Relaxed structures: P63/mmc Zr3Al3C5(0001) on F-43m BAs(111)B

4 cells of Zr3Al3C5(0001) on 4 of BAs(111)B, with [2-1-10] along [10-1]; the film is strained by +1.1% and +1.1% in the plane and −0.5% along its normal. The learned potential PET-MAD placed the film on the substrate, for up to three pairs of terminations. DFT then relaxed up to 6 Å on each side of the interface, with the rest of the substrate held and the rest of the film rigid, and the same atoms of each slab alone.

The interface (12 Al, 32 As, 32 B, 20 C and 12 Zr atoms), relaxed in r2SCAN+rVV10:
108
Lattice="6.7606 0 0 -3.3803 5.8548 0 0 0 48" pbc="T T F"
B 1.694 1.057 6.968
B 0.07 3.866 6.967
B 3.316 3.871 6.97
As -0.113 1.885 7.111
As 3.495 1.893 7.108
As 1.692 5.016 7.109
As -1.687 4.883 7.17
B -0.004 1.949 9.258
B 3.39 1.949 9.259
B -1.687 4.881 9.315
B 1.693 4.89 9.258
As -0.001 0.005 9.964
As 3.387 0.005 9.964
As -1.688 2.926 9.964
As 1.693 2.931 9.95
B 0 0 12.022
B 3.38 0 12.022
B -1.69 2.927 12.022
B 1.69 2.927 12.022
As 1.69 0.976 12.712
As 5.07 0.976 12.712
As 0 3.903 12.712
As 3.38 3.903 12.712
B 1.69 0.976 14.782
B 5.07 0.976 14.782
B 0 3.903 14.782
B 3.38 3.903 14.782
As 0 1.952 15.472
As 3.38 1.952 15.472
As -1.69 4.879 15.472
As 1.69 4.879 15.472
B 0 1.952 17.542
B 3.38 1.952 17.542
B -1.69 4.879 17.542
B 1.69 4.879 17.542
As 0 0 18.232
As 3.38 0 18.232
As -1.69 2.927 18.232
As 1.69 2.927 18.232
B 0 0 20.302
B 3.38 0 20.302
B -1.69 2.927 20.302
B 1.69 2.927 20.302
As 1.69 0.976 20.992
As 5.07 0.976 20.992
As 0 3.903 20.992
As 3.38 3.903 20.992
B 3.39 3.931 23.039
B 1.701 0.986 23.06
B 5.079 0.986 23.06
B 0.009 3.905 23.068
As 3.392 1.994 23.703
As 0.011 1.951 23.764
As -1.678 4.886 23.755
As 1.7 4.886 23.755
B 3.4 2.03 25.734
B 0.019 1.942 25.845
B -1.664 4.901 25.835
B 1.701 4.899 25.835
As 3.4 0.117 26.407
As -1.663 2.933 26.534
As 1.704 2.931 26.534
As -3.361 5.838 26.56
Al 3.416 0.252 28.808
B 0.041 4.141 29.019
Al 1.825 2.604 29.051
Al 5.009 2.604 29.052
Al 3.417 5.611 29.059
C 1.721 0.725 29.846
C 5.118 0.725 29.847
C 3.42 3.634 29.839
C 0.039 3.239 30.05
Zr 0.037 1.553 31.443
Zr 3.417 1.631 31.414
Zr -1.665 4.57 31.37
Zr 1.739 4.571 31.372
C 0.039 5.52 32.63
C 1.732 2.599 32.663
C 5.105 2.598 32.664
C 3.418 5.47 32.656
Zr 1.735 0.635 34.041
Zr 5.108 0.636 34.039
Zr 0.041 3.567 34.027
Zr 3.422 3.563 34.03
C 0.036 1.614 35.42
C 3.416 1.614 35.42
C -1.655 4.542 35.42
C 1.726 4.542 35.42
Zr 1.726 2.59 36.664
Zr 5.106 2.59 36.664
Zr 0.036 5.517 36.664
Zr 3.416 5.517 36.664
C 1.727 0.64 38.084
C 5.107 0.64 38.084
C 0.037 3.567 38.084
C 3.417 3.567 38.084
Al 0.037 1.615 38.957
Al 3.418 1.615 38.957
Al -1.653 4.543 38.957
Al 1.728 4.543 38.957
C 0.032 1.612 40.922
C 3.412 1.612 40.922
C -1.658 4.539 40.922
C 1.722 4.539 40.922
Al 1.722 0.636 41.109
Al 5.103 0.636 41.109
Al 0.032 3.564 41.109
Al 3.412 3.564 41.109

The strained slab of P63/mmc Zr3Al3C5(0001) alone (12 Al, 20 C and 12 Zr atoms), relaxed in r2SCAN+rVV10:
44
Lattice="6.7606 0 0 -3.3803 5.8548 0 0 0 25.6" pbc="T T F"
Al 1.786 2.739 6.847
Al 5.167 2.739 6.847
Al 0.096 5.666 6.847
Al 3.476 5.666 6.847
C 1.786 0.787 7.335
C 5.166 0.787 7.335
C 0.096 3.715 7.335
C 3.476 3.715 7.335
Zr 0.097 1.763 9.074
Zr 3.477 1.763 9.074
Zr -1.594 4.69 9.074
Zr 1.787 4.69 9.074
C 1.786 2.739 10.267
C 5.166 2.739 10.267
C 0.096 5.666 10.267
C 3.476 5.666 10.267
Zr 1.786 0.787 11.663
Zr 5.166 0.787 11.663
Zr 0.096 3.715 11.663
Zr 3.476 3.715 11.663
C 0.096 1.763 13.044
C 3.476 1.763 13.044
C -1.594 4.69 13.044
C 1.786 4.69 13.044
Zr 1.786 2.738 14.288
Zr 5.166 2.738 14.288
Zr 0.096 5.666 14.288
Zr 3.476 5.666 14.288
C 1.787 0.788 15.707
C 5.168 0.788 15.707
C 0.097 3.716 15.707
C 3.478 3.716 15.707
Al 0.098 1.764 16.581
Al 3.478 1.764 16.581
Al -1.592 4.691 16.581
Al 1.788 4.691 16.581
C 0.092 1.76 18.546
C 3.473 1.76 18.546
C -1.598 4.688 18.546
C 1.783 4.688 18.546
Al 1.783 0.785 18.733
Al 5.163 0.785 18.733
Al 0.092 3.712 18.733
Al 3.473 3.712 18.733

The interface (12 Al, 32 As, 32 B, 20 C and 12 Zr atoms), relaxed in r2SCAN+rVV10:
108
Lattice="6.7606 0 0 -3.3803 5.8548 0 0 0 50.4" pbc="T T F"
As -1.663 2.957 7.099
B -0.207 2.083 8.598
B 3.592 2.073 8.587
B -1.673 4.651 8.651
B 1.708 4.896 8.882
As 0.042 0.033 9.111
As 3.377 0.029 9.11
As 1.701 2.927 9.111
As 5.051 2.939 9.744
B 0.003 0.014 11.315
B 3.379 0.015 11.314
B 1.688 2.916 11.332
B 5.073 2.915 11.663
As 1.693 0.97 12.033
As 5.07 0.942 12.094
As 0.022 3.932 12.091
As 3.355 3.919 12.086
B 1.69 0.976 14.148
B 5.07 0.976 14.148
B 0 3.903 14.148
B 3.38 3.903 14.148
As 0 1.952 14.838
As 3.38 1.952 14.838
As -1.69 4.879 14.838
As 1.69 4.879 14.838
B 0 1.952 16.908
B 3.38 1.952 16.908
B -1.69 4.879 16.908
B 1.69 4.879 16.908
As 0 0 17.598
As 3.38 0 17.598
As -1.69 2.927 17.598
As 1.69 2.927 17.598
B 0 0 19.668
B 3.38 0 19.668
B -1.69 2.927 19.668
B 1.69 2.927 19.668
As 1.69 0.976 20.358
As 5.07 0.976 20.358
As 0 3.903 20.358
As 3.38 3.903 20.358
B 1.69 0.976 22.428
B 5.07 0.976 22.428
B 0 3.903 22.428
B 3.38 3.903 22.428
As 0 1.952 23.118
As 3.38 1.952 23.118
As -1.69 4.879 23.118
As 1.69 4.879 23.118
B 3.379 1.95 25.078
B -0.002 1.948 25.236
B -1.694 4.878 25.236
B 1.69 4.878 25.236
As 3.378 0.052 25.883
As 1.735 2.899 25.884
As 5.022 2.899 25.885
As 3.379 5.853 25.913
B 3.378 0.84 27.802
B 2.417 2.505 27.803
B 4.339 2.505 27.804
B 3.378 5.853 27.969
As 1.622 0.935 28.833
As 5.134 0.935 28.834
As 3.378 3.977 28.834
Al 1.701 0.98 31.3
Al 5.047 0.979 31.3
Al 3.373 3.878 31.3
Al -0.006 3.897 31.426
C 3.376 1.944 32.036
C -0.005 1.957 32.013
C -1.682 4.865 32.011
C 1.674 4.865 32.012
Zr 3.369 5.851 33.542
Zr 3.37 0.008 33.585
Zr 1.689 2.917 33.587
Zr 5.05 2.917 33.585
C 1.677 0.969 34.823
C 5.064 0.969 34.824
C -0.008 3.897 34.837
C 3.37 3.902 34.823
Zr -0.008 1.944 36.209
Zr 3.373 1.945 36.215
Zr -1.699 4.874 36.211
Zr 1.683 4.874 36.209
C 1.677 2.924 37.596
C 5.058 2.924 37.596
C -0.013 5.852 37.596
C 3.367 5.852 37.596
Zr 1.677 0.973 38.839
Zr 5.058 0.973 38.839
Zr -0.013 3.9 38.839
Zr 3.367 3.9 38.839
C -0.012 1.95 40.259
C 3.369 1.95 40.259
C -1.702 4.877 40.259
C 1.679 4.877 40.259
Al 1.679 2.925 41.132
Al 5.059 2.925 41.132
Al -0.011 5.853 41.132
Al 3.369 5.853 41.132
C 1.674 2.922 43.097
C 5.054 2.922 43.097
C -0.016 5.849 43.097
C 3.364 5.849 43.097
Al -0.016 1.946 43.285
Al 3.364 1.946 43.285
Al -1.706 4.874 43.285
Al 1.674 4.874 43.285

The interface (12 Al, 32 As, 32 B, 20 C and 12 Zr atoms), relaxed in r2SCAN+rVV10:
108
Lattice="6.7606 0 0 -3.3803 5.8548 0 0 0 48" pbc="T T F"
B 1.694 1.057 6.872
B 0.07 3.866 6.871
B 3.316 3.871 6.873
As -0.113 1.885 7.014
As 3.495 1.893 7.012
As 1.692 5.016 7.013
As -1.687 4.883 7.073
B -0.004 1.949 9.162
B 3.39 1.949 9.163
B -1.687 4.881 9.219
B 1.693 4.89 9.161
As -0.001 0.005 9.868
As 3.387 0.005 9.868
As -1.688 2.926 9.868
As 1.693 2.931 9.854
B 0 0 11.925
B 3.38 0 11.925
B -1.69 2.927 11.925
B 1.69 2.927 11.925
As 1.69 0.976 12.615
As 5.07 0.976 12.615
As 0 3.903 12.615
As 3.38 3.903 12.615
B 1.69 0.976 14.685
B 5.07 0.976 14.685
B 0 3.903 14.685
B 3.38 3.903 14.685
As 0 1.952 15.375
As 3.38 1.952 15.375
As -1.69 4.879 15.375
As 1.69 4.879 15.375
B 0 1.952 17.445
B 3.38 1.952 17.445
B -1.69 4.879 17.445
B 1.69 4.879 17.445
As 0 0 18.135
As 3.38 0 18.135
As -1.69 2.927 18.135
As 1.69 2.927 18.135
B 0 0 20.205
B 3.38 0 20.205
B -1.69 2.927 20.205
B 1.69 2.927 20.205
As 1.69 0.976 20.895
As 5.07 0.976 20.895
As 0 3.903 20.895
As 3.38 3.903 20.895
B 1.687 0.973 22.965
B 5.056 0.982 22.972
B 0.002 3.899 22.954
B 3.379 3.903 22.964
As -0.003 1.948 23.638
As -1.681 4.871 23.642
As 1.689 4.879 23.638
As 3.362 1.959 23.684
B -0.016 1.937 25.695
B -1.664 4.858 25.708
B 1.689 4.892 25.695
B 3.356 1.959 25.793
As 5.079 2.91 26.423
As 1.617 2.964 26.434
As -3.355 5.835 26.37
As 0.014 5.847 26.424
B 1.173 3.218 28.534
Al -3.065 5.665 28.853
Al -1.362 2.805 28.962
Al 0.263 5.62 28.962
C 0.545 1.949 29.297
C 1.958 4.396 29.297
C -1.426 4.719 29.417
C 4.054 1.555 29.58
Al 2.444 2.483 29.92
Al -1.288 4.638 31.349
Al 0.369 1.708 31.364
Al 2.078 4.668 31.364
Al 4.073 1.542 31.501
C 2.2 2.624 32.05
C -2.978 5.613 32.171
C -1.195 2.679 32.289
C 0.454 5.536 32.289
Zr 2.16 0.69 33.667
Zr 5.559 0.684 33.745
Zr 0.44 3.64 33.686
Zr 3.855 3.625 33.667
C 0.468 1.672 34.959
C 3.848 1.672 34.959
C -1.222 4.599 34.959
C 2.158 4.599 34.959
Zr -1.222 2.648 36.337
Zr 2.158 2.648 36.337
Zr -2.912 5.575 36.337
Zr 0.468 5.575 36.337
C 2.159 0.695 37.73
C 5.539 0.695 37.73
C 0.469 3.622 37.73
C 3.849 3.622 37.73
Zr 0.467 1.671 38.924
Zr 3.848 1.671 38.924
Zr -1.223 4.598 38.924
Zr 2.157 4.598 38.924
C -1.221 2.649 40.708
C 2.159 2.649 40.708
C -2.911 5.577 40.708
C 0.469 5.577 40.708
Al 2.157 0.698 41.126
Al 5.537 0.698 41.126
Al 0.467 3.625 41.126
Al 3.847 3.625 41.126

The strained slab of P63/mmc Zr3Al3C5(0001) alone (12 Al, 20 C and 12 Zr atoms), relaxed in r2SCAN+rVV10:
44
Lattice="6.7606 0 0 -3.3803 5.8548 0 0 0 25.6" pbc="T T F"
Al -1.236 2.651 6.848
Al 2.144 2.651 6.848
Al -2.926 5.578 6.848
Al 0.454 5.578 6.848
C 0.451 1.677 7.032
C 3.832 1.677 7.032
C -1.239 4.604 7.032
C 2.141 4.604 7.032
Al 0.453 1.676 8.998
Al 3.833 1.676 8.998
Al -1.238 4.603 8.998
Al 2.143 4.603 8.998
C -1.237 2.651 9.876
C 2.143 2.651 9.876
C -2.927 5.578 9.876
C 0.453 5.578 9.876
Zr 2.143 0.699 11.289
Zr 5.523 0.699 11.289
Zr 0.453 3.627 11.289
Zr 3.833 3.627 11.289
C 0.453 1.674 12.593
C 3.834 1.674 12.593
C -1.237 4.602 12.593
C 2.143 4.602 12.593
Zr -1.237 2.65 13.971
Zr 2.144 2.65 13.971
Zr -2.927 5.578 13.971
Zr 0.453 5.578 13.971
C 2.144 0.697 15.364
C 5.524 0.697 15.364
C 0.454 3.624 15.364
C 3.834 3.624 15.364
Zr 0.452 1.673 16.558
Zr 3.833 1.673 16.558
Zr -1.238 4.601 16.558
Zr 2.142 4.601 16.558
C -1.236 2.651 18.343
C 2.144 2.651 18.343
C -2.926 5.579 18.343
C 0.454 5.579 18.343
Al 2.142 0.7 18.761
Al 5.522 0.7 18.761
Al 0.452 3.627 18.761
Al 3.832 3.627 18.761
